Relaxed structures: Fm-3m LiF(100) on P4/nmm SrTiN2(001)

2 cells of LiF(100) on 1 of SrTiN2(001), with [010] along [100]; the film is strained by −2.2% and −2.2% in the plane and +1.8% along its normal. The learned potential PET-MAD placed the film on the substrate, for up to three pairs of terminations. DFT then relaxed up to 6 Å on each side of the interface, with the rest of the substrate held and the rest of the film rigid, and the same atoms of each slab alone.

The interface (18 F, 18 Li, 12 N, 6 Sr and 6 Ti atoms), relaxed in r2SCAN+rVV10:
60
Lattice="3.877 0 0 0 3.877 0 0 0 53.76" pbc="T T F"
Sr 0.007 1.942 7.116
N 1.942 0 7.273
Ti 1.94 0.003 9.088
N 3.875 0.002 9.748
N 1.935 1.941 9.75
Ti 0 1.94 10.406
N 0 1.939 12.234
Sr 1.939 0 12.341
Sr 0 1.939 14.831
N 1.939 0 14.937
Ti 1.939 0 16.765
N 0 0 17.432
N 1.939 1.939 17.432
Ti 0 1.939 18.098
N 0 1.939 19.926
Sr 1.939 0 20.033
Sr 0 1.939 22.523
N 1.939 0 22.629
Ti 1.94 0.002 24.451
N 0.001 0.003 25.112
N 1.94 1.941 25.113
Ti 0.001 1.942 25.779
N 0.004 1.946 27.591
Sr 1.937 0.001 27.742
Li 0.016 1.958 29.688
F 0.025 0.025 30.194
F 1.959 1.969 30.193
Li 1.966 0.03 30.61
Li 0.026 0.031 32.428
F 1.965 0.031 32.429
Li 1.964 1.969 32.428
F 0.026 1.969 32.47
F 0.028 0.033 34.484
Li 1.966 0.032 34.508
Li 0.028 1.971 34.473
F 1.966 1.971 34.484
Li 0.03 0.035 36.516
F 1.968 0.035 36.516
F 0.03 1.973 36.516
Li 1.968 1.973 36.516
F 0.03 0.035 38.535
Li 1.968 0.035 38.535
Li 0.03 1.973 38.535
F 1.968 1.973 38.535
Li 0.03 0.035 40.553
F 1.968 0.035 40.553
F 0.03 1.973 40.553
Li 1.968 1.973 40.553
F 0.03 0.035 42.572
Li 1.968 0.035 42.572
Li 0.03 1.973 42.572
F 1.968 1.973 42.572
Li 0.034 0.035 44.604
F 1.97 0.035 44.597
F 0.032 1.973 44.597
Li 1.972 1.973 44.604
Li 1.972 0.033 46.57
Li 0.033 1.971 46.57
F 0.033 0.035 46.652
F 1.971 1.973 46.652

The strained slab of Fm-3m LiF(100) alone (18 F and 18 Li atoms), relaxed in r2SCAN+rVV10:
36
Lattice="3.877 0 0 0 3.877 0 0 0 30.24" pbc="T T F"
F 0.035 0.034 7.018
F 1.973 1.972 7.018
Li 1.973 0.033 7.077
Li 0.035 1.971 7.077
Li 0.033 0.034 9.048
F 1.973 0.034 9.061
F 0.034 1.973 9.061
Li 1.972 1.973 9.051
F 0.033 0.035 11.081
Li 1.971 0.034 11.081
Li 0.032 1.972 11.081
F 1.972 1.973 11.081
Li 0.032 0.035 13.102
F 1.971 0.035 13.102
F 0.032 1.973 13.102
Li 1.971 1.973 13.102
F 0.032 0.035 15.121
Li 1.971 0.035 15.121
Li 0.032 1.973 15.121
F 1.971 1.973 15.121
Li 0.032 0.035 17.14
F 1.971 0.035 17.14
F 0.032 1.973 17.14
Li 1.971 1.973 17.14
F 0.032 0.035 19.159
Li 1.971 0.035 19.159
Li 0.032 1.973 19.159
F 1.971 1.973 19.159
Li 0.036 0.035 21.19
F 1.973 0.034 21.183
F 0.034 1.973 21.183
Li 1.974 1.973 21.19
F 0.035 0.035 23.238
Li 1.974 0.032 23.157
Li 0.035 1.971 23.157
F 1.974 1.973 23.238
